Relaxed surfaces of Nb14N13Pt2 (P3m1)

Miller indices refer to the conventional cell with roughly a = 2.9 Å, c = 44.5 Å. A slab's termination, or an adsorbate's site, needn't be the most stable one. Unless it was free, the lattice is the bulk crystal's, which may come from another functional.

A (0001) slab (13 N, 14 Nb and 2 Pt atoms), relaxed in RPBE with the first 24 atoms held:
29
Lattice="2.9767 0 0 -1.4883 2.5779 0 0 0 57.3894" pbc="T T F"
Pt 0 0 11.818
Nb 0 1.719 14.08
N 0 0 15.542
Nb 0 1.719 16.969
N 0 0 18.422
Nb 0 1.719 19.867
N 0 0 21.315
Nb 0 1.719 22.762
N 0 0 24.21
Nb 0 1.719 25.658
N 0 0 27.105
Nb 0 1.719 28.552
N 0 0 30
Nb 0 1.719 31.447
N 0 0 32.895
Nb 0 1.719 34.342
N 0 0 35.789
Nb 0 1.719 37.237
N 0 0 38.683
Nb 0 1.719 40.132
N 0 0 41.576
Nb 0 1.719 43.028
N 0 0 44.466
Nb 0 1.719 45.925
Pt 0 0 7.405
Nb 0 1.719 9.519
N 0 0 47.309
Nb 0 1.719 48.894
N 0 0 49.942

A (0001) slab with H added as an adsorbate (1 H, 39 N, 42 Nb and 6 Pt atoms), relaxed in RPBE with the first 78 atoms held:
88
Lattice="0 5.1557 0 -4.465 2.5779 0 0 0 57.3894" pbc="T T F"
Pt 0 0 6.155
Pt -1.488 2.578 6.155
Pt -2.977 5.156 6.155
Nb -2.977 1.719 8.269
Nb 0 1.719 8.269
Nb -1.488 4.296 8.269
Pt 0 0 10.568
Pt -1.488 2.578 10.568
Pt -2.977 5.156 10.568
Nb -2.977 1.719 12.83
Nb 0 1.719 12.83
Nb -1.488 4.296 12.83
N 0 0 14.292
N -1.488 2.578 14.292
N -2.977 5.156 14.292
Nb -2.977 1.719 15.719
Nb 0 1.719 15.719
Nb -1.488 4.296 15.719
N 0 0 17.172
N -1.488 2.578 17.172
N -2.977 5.156 17.172
Nb -2.977 1.719 18.617
Nb 0 1.719 18.617
Nb -1.488 4.296 18.617
N 0 0 20.065
N -1.488 2.578 20.065
N -2.977 5.156 20.065
Nb -2.977 1.719 21.512
Nb 0 1.719 21.512
Nb -1.488 4.296 21.512
N 0 0 22.96
N -1.488 2.578 22.96
N -2.977 5.156 22.96
Nb -2.977 1.719 24.408
Nb 0 1.719 24.408
Nb -1.488 4.296 24.408
N 0 0 25.855
N -1.488 2.578 25.855
N -2.977 5.156 25.855
Nb -2.977 1.719 27.302
Nb 0 1.719 27.302
Nb -1.488 4.296 27.302
N 0 0 28.75
N -1.488 2.578 28.75
N -2.977 5.156 28.75
Nb -2.977 1.719 30.197
Nb 0 1.719 30.197
Nb -1.488 4.296 30.197
N 0 0 31.645
N -1.488 2.578 31.645
N -2.977 5.156 31.645
Nb -2.977 1.719 33.092
Nb 0 1.719 33.092
Nb -1.488 4.296 33.092
N 0 0 34.539
N -1.488 2.578 34.539
N -2.977 5.156 34.539
Nb -2.977 1.719 35.987
Nb 0 1.719 35.987
Nb -1.488 4.296 35.987
N 0 0 37.433
N -1.488 2.578 37.433
N -2.977 5.156 37.433
Nb -2.977 1.719 38.882
Nb 0 1.719 38.882
Nb -1.488 4.296 38.882
N 0 0 40.326
N -1.488 2.578 40.326
N -2.977 5.156 40.326
Nb -2.977 1.719 41.778
Nb 0 1.719 41.778
Nb -1.488 4.296 41.778
N 0 0 43.216
N -1.488 2.578 43.216
N -2.977 5.156 43.216
Nb -2.977 1.719 44.675
Nb 0 1.719 44.675
Nb -1.488 4.296 44.675
N -1.488 2.578 46.049
N -2.977 5.156 46.049
N 0 0 46.093
Nb -2.955 1.706 47.612
Nb 0 1.743 47.612
Nb -1.51 4.284 47.612
N -1.489 2.577 48.702
N -2.976 5.155 48.702
N 0 0 48.782
H 0 0 49.805

A (0001) slab with OH added as an adsorbate (1 H, 39 N, 42 Nb, 1 O and 6 Pt atoms), relaxed in RPBE with the first 78 atoms held:
89
Lattice="0 5.1557 0 -4.465 2.5779 0 0 0 57.3894" pbc="T T F"
Pt 0 0 6.155
Pt -1.488 2.578 6.155
Pt -2.977 5.156 6.155
Nb -2.977 1.719 8.269
Nb 0 1.719 8.269
Nb -1.488 4.296 8.269
Pt 0 0 10.568
Pt -1.488 2.578 10.568
Pt -2.977 5.156 10.568
Nb -2.977 1.719 12.83
Nb 0 1.719 12.83
Nb -1.488 4.296 12.83
N 0 0 14.292
N -1.488 2.578 14.292
N -2.977 5.156 14.292
Nb -2.977 1.719 15.719
Nb 0 1.719 15.719
Nb -1.488 4.296 15.719
N 0 0 17.172
N -1.488 2.578 17.172
N -2.977 5.156 17.172
Nb -2.977 1.719 18.617
Nb 0 1.719 18.617
Nb -1.488 4.296 18.617
N 0 0 20.065
N -1.488 2.578 20.065
N -2.977 5.156 20.065
Nb -2.977 1.719 21.512
Nb 0 1.719 21.512
Nb -1.488 4.296 21.512
N 0 0 22.96
N -1.488 2.578 22.96
N -2.977 5.156 22.96
Nb -2.977 1.719 24.408
Nb 0 1.719 24.408
Nb -1.488 4.296 24.408
N 0 0 25.855
N -1.488 2.578 25.855
N -2.977 5.156 25.855
Nb -2.977 1.719 27.302
Nb 0 1.719 27.302
Nb -1.488 4.296 27.302
N 0 0 28.75
N -1.488 2.578 28.75
N -2.977 5.156 28.75
Nb -2.977 1.719 30.197
Nb 0 1.719 30.197
Nb -1.488 4.296 30.197
N 0 0 31.645
N -1.488 2.578 31.645
N -2.977 5.156 31.645
Nb -2.977 1.719 33.092
Nb 0 1.719 33.092
Nb -1.488 4.296 33.092
N 0 0 34.539
N -1.488 2.578 34.539
N -2.977 5.156 34.539
Nb -2.977 1.719 35.987
Nb 0 1.719 35.987
Nb -1.488 4.296 35.987
N 0 0 37.433
N -1.488 2.578 37.433
N -2.977 5.156 37.433
Nb -2.977 1.719 38.882
Nb 0 1.719 38.882
Nb -1.488 4.296 38.882
N 0 0 40.326
N -1.488 2.578 40.326
N -2.977 5.156 40.326
Nb -2.977 1.719 41.778
Nb 0 1.719 41.778
Nb -1.488 4.296 41.778
N 0 0 43.216
N -1.488 2.578 43.216
N -2.977 5.156 43.216
Nb -2.977 1.719 44.675
Nb 0 1.719 44.675
Nb -1.488 4.296 44.675
N -1.579 2.632 45.997
N -2.881 5.21 46.003
N -4.463 7.627 45.997
Nb -2.968 1.725 47.513
Nb -1.481 4.301 47.513
N -1.551 2.627 48.695
N -2.882 5.214 48.711
N -4.457 7.661 48.694
Nb -4.447 4.308 49.374
O -4.407 4.334 51.319
H -0.593 1.308 51.88

A (0001) slab (39 N, 42 Nb and 6 Pt atoms), relaxed in RPBE with the first 78 atoms held:
87
Lattice="0 5.1557 0 -4.465 2.5779 0 0 0 57.3894" pbc="T T F"
Pt 0 0 6.155
Pt -1.488 2.578 6.155
Pt -2.977 5.156 6.155
Nb -2.977 1.719 8.269
Nb 0 1.719 8.269
Nb -1.488 4.296 8.269
Pt 0 0 10.568
Pt -1.488 2.578 10.568
Pt -2.977 5.156 10.568
Nb -2.977 1.719 12.83
Nb 0 1.719 12.83
Nb -1.488 4.296 12.83
N 0 0 14.292
N -1.488 2.578 14.292
N -2.977 5.156 14.292
Nb -2.977 1.719 15.719
Nb 0 1.719 15.719
Nb -1.488 4.296 15.719
N 0 0 17.172
N -1.488 2.578 17.172
N -2.977 5.156 17.172
Nb -2.977 1.719 18.617
Nb 0 1.719 18.617
Nb -1.488 4.296 18.617
N 0 0 20.065
N -1.488 2.578 20.065
N -2.977 5.156 20.065
Nb -2.977 1.719 21.512
Nb 0 1.719 21.512
Nb -1.488 4.296 21.512
N 0 0 22.96
N -1.488 2.578 22.96
N -2.977 5.156 22.96
Nb -2.977 1.719 24.408
Nb 0 1.719 24.408
Nb -1.488 4.296 24.408
N 0 0 25.855
N -1.488 2.578 25.855
N -2.977 5.156 25.855
Nb -2.977 1.719 27.302
Nb 0 1.719 27.302
Nb -1.488 4.296 27.302
N 0 0 28.75
N -1.488 2.578 28.75
N -2.977 5.156 28.75
Nb -2.977 1.719 30.197
Nb 0 1.719 30.197
Nb -1.488 4.296 30.197
N 0 0 31.645
N -1.488 2.578 31.645
N -2.977 5.156 31.645
Nb -2.977 1.719 33.092
Nb 0 1.719 33.092
Nb -1.488 4.296 33.092
N 0 0 34.539
N -1.488 2.578 34.539
N -2.977 5.156 34.539
Nb -2.977 1.719 35.987
Nb 0 1.719 35.987
Nb -1.488 4.296 35.987
N 0 0 37.433
N -1.488 2.578 37.433
N -2.977 5.156 37.433
Nb -2.977 1.719 38.882
Nb 0 1.719 38.882
Nb -1.488 4.296 38.882
N 0 0 40.326
N -1.488 2.578 40.326
N -2.977 5.156 40.326
Nb -2.977 1.719 41.778
Nb 0 1.719 41.778
Nb -1.488 4.296 41.778
N 0 0 43.216
N -1.488 2.578 43.216
N -2.977 5.156 43.216
Nb -2.977 1.719 44.675
Nb 0 1.719 44.675
Nb -1.488 4.296 44.675
N -1.579 2.631 45.998
N -2.885 5.209 46
N -4.464 7.629 45.998
Nb -2.972 1.722 47.5
Nb -1.484 4.3 47.5
N -1.566 2.631 48.722
N -2.879 5.214 48.731
N -4.459 7.643 48.721
Nb -4.455 4.304 49.262
